Crystal record: RbScC2S4O2 (P-1)

RbScC2S4O2 was derived from RbAlC2O6 (R-3; itself a constructed crystal) by replacing Al by Sc, then replacing 66.7% of the O by S in an ordered pattern.

Structure relaxed by r2SCAN in our DFT code. Also run on that structure: the hybrid HSE06 (Quantum ESPRESSO).

Computing times, on virtual CPUs of a shared AMD EPYC server
Method | k-points | One run
r2SCAN (our DFT code) | 6×6×6 | 92 s on 1 CPU
r2SCAN+D3(BJ)-ATM (our DFT code) | 6×6×6 | 81 s on 2 CPUs
mBEEF (VASP) | 6×6×6 | not given
HSE06 (Quantum ESPRESSO) | 3×3×3 | not given
HSE12s (our DFT code) | 3×3×3 | 38 s on 1 CPU
One run is the wall time to compute the 10-atom cell from scratch, at fixed geometry with those k-points, plus any analysis of its bands, orbitals and charges, which differs between methods.

The cell's proportions changed by 38% as it relaxed. The HSE06 k-mesh misses a band edge, which was reached by a step of 0.42 eV along the r2SCAN bands. The formation energy's elemental references include diamond-cubic C and the S8 molecule.

The crystal is triclinic (P-1). Its primitive cell in JSON:
{"lattice_angstrom": [[3.1284, 5.2345, 0.7677], [-2.343, 4.8293, 0.4596], [0.1424, -2.4577, 7.1325]], "species": ["C", "C", "S", "S", "S", "S", "O", "O", "Sc", "Rb"], "fractional": [[0.8147, 0.7852, 0.3169], [0.1853, 0.2148, 0.6831], [0.5788, 0.6937, 0.2451], [0.4212, 0.3063, 0.7549], [0.1351, 0.4873, 0.2803], [0.8649, 0.5127, 0.7197], [0.7503, 0.0523, 0.3766], [0.2497, 0.9477, 0.6234], [0.5, 0.5, 0.5], [0.0, 0.0, 0.0]]}

Band gap (eV): r2SCAN gives 1.57, HSE06 gives 2.38
Formation energy (eV/atom): r2SCAN gives −1.147
Volume per atom (Å³): r2SCAN gives 20.30
Mean static permittivity: r2SCAN gives 9.7

In r2SCAN the gap is indirect; the valence edge is mainly S p; the conduction edge is mainly Sc d and C p. The machine-learned potential MACE-MPA-0 has no result, as it relaxes the crystal to another structure.

At 0 K, r2SCAN finds no imaginary vibration at the zone centre.